Relaxed structures: R-3m CdCl2(0001) on Pnma GeSe(100)

4 cells of CdCl2(0001) on 3 of GeSe(100), with [1-210] along [010]; the film is strained by +3.1% and −1.4% in the plane and −0.6% along its normal. The learned potential PET-MAD placed the film on the substrate, for up to three pairs of terminations. DFT then relaxed up to 6 Å on each side of the interface, with the rest of the substrate held and the rest of the film rigid, and the same atoms of each slab alone.

The strained slab of R-3m CdCl2(0001) alone (16 Cd and 32 Cl atoms), relaxed in r2SCAN+rVV10:
48
Lattice="3.7854 0 0 0 13.7133 0 0 0 33.6" pbc="T T F"
Cl 1.059 3.079 6.698
Cl 2.952 6.507 6.698
Cl 1.059 9.936 6.698
Cl 2.952 13.364 6.698
Cd 2.953 1.935 8.126
Cd 1.06 5.364 8.126
Cd 2.953 8.792 8.126
Cd 1.06 12.22 8.126
Cl 1.06 0.788 9.546
Cl 2.953 4.216 9.546
Cl 1.06 7.644 9.546
Cl 2.953 11.073 9.546
Cl 2.955 2.01 12.498
Cl 1.062 5.439 12.498
Cl 2.955 8.867 12.498
Cl 1.062 12.295 12.498
Cd 1.061 0.861 13.923
Cd 2.954 4.29 13.923
Cd 1.061 7.718 13.923
Cd 2.954 11.146 13.923
Cl 1.061 3.14 15.347
Cl 2.954 6.569 15.347
Cl 1.061 9.997 15.347
Cl 2.954 13.425 15.347
Cl 1.062 0.867 18.255
Cl 2.955 4.296 18.255
Cl 1.062 7.724 18.255
Cl 2.955 11.152 18.255
Cd 1.061 3.147 19.68
Cd 2.954 6.575 19.68
Cd 1.061 10.004 19.68
Cd 2.954 13.432 19.68
Cl 2.954 1.998 21.104
Cl 1.061 5.426 21.104
Cl 2.954 8.854 21.104
Cl 1.061 12.283 21.104
Cl 1.057 3.218 24.054
Cl 2.95 6.647 24.054
Cl 1.057 10.075 24.054
Cl 2.95 13.503 24.054
Cd 2.949 2.072 25.475
Cd 1.056 5.5 25.475
Cd 2.949 8.929 25.475
Cd 1.056 12.357 25.475
Cl 1.055 0.926 26.902
Cl 2.947 4.354 26.902
Cl 1.055 7.783 26.902
Cl 2.947 11.211 26.902
